Relaxed crystal structures

Pr3O4Br (Cmcm), relaxed in r2SCAN:
{"group": "Cmcm", "cell": {"a": 4.239, "b": 12.428, "c": 12.3}, "sites": [["Pr", "4c", 0, 0.3792, 0.25], ["Pr", "8f", 0, 0.3193, 0.6021], ["O", "4c", 0, 0.5632, 0.25], ["O", "4c", 0, 0.8011, 0.25], ["O", "8f", 0, 0.2684, 0.09], ["Br", "4a", 0, 0, 0]]}

Sc3O4Cl (Cmcm), relaxed in r2SCAN:
{"group": "Cmcm", "cell": {"a": 3.802, "b": 10.769, "c": 10.761}, "sites": [["Sc", "4c", 0, 0.381, 0.25], ["Sc", "8f", 0, 0.313, 0.603], ["O", "4c", 0, 0.5663, 0.25], ["O", "4c", 0, 0.8132, 0.25], ["O", "8f", 0, 0.2696, 0.0893], ["Cl", "4a", 0, 0, 0]]}

Ho3O4I (Cmcm), relaxed in r2SCAN:
{"group": "Cmcm", "cell": {"a": 4.094, "b": 11.809, "c": 11.561}, "sites": [["Ho", "4c", 0, 0.3888, 0.25], ["Ho", "8f", 0, 0.3054, 0.6056], ["O", "4c", 0, 0.5741, 0.25], ["O", "4c", 0, 0.8176, 0.25], ["O", "8f", 0, 0.2737, 0.0915], ["I", "4a", 0, 0, 0]]}

Er3O4Cl (Cmcm), relaxed in r2SCAN:
{"group": "Cmcm", "cell": {"a": 3.976, "b": 11.454, "c": 11.449}, "sites": [["Er", "4c", 0, 0.3763, 0.25], ["Er", "8f", 0, 0.3195, 0.6017], ["O", "4c", 0, 0.5614, 0.25], ["O", "4c", 0, 0.8029, 0.25], ["O", "8f", 0, 0.2674, 0.089], ["Cl", "4a", 0, 0, 0]]}

Pr3O4I (Cmcm), relaxed in r2SCAN:
{"group": "Cmcm", "cell": {"a": 4.303, "b": 12.572, "c": 12.327}, "sites": [["Pr", "4c", 0, 0.3877, 0.25], ["Pr", "8f", 0, 0.3095, 0.6046], ["O", "4c", 0, 0.5718, 0.25], ["O", "4c", 0, 0.8119, 0.25], ["O", "8f", 0, 0.2732, 0.0915], ["I", "4a", 0, 0, 0]]}
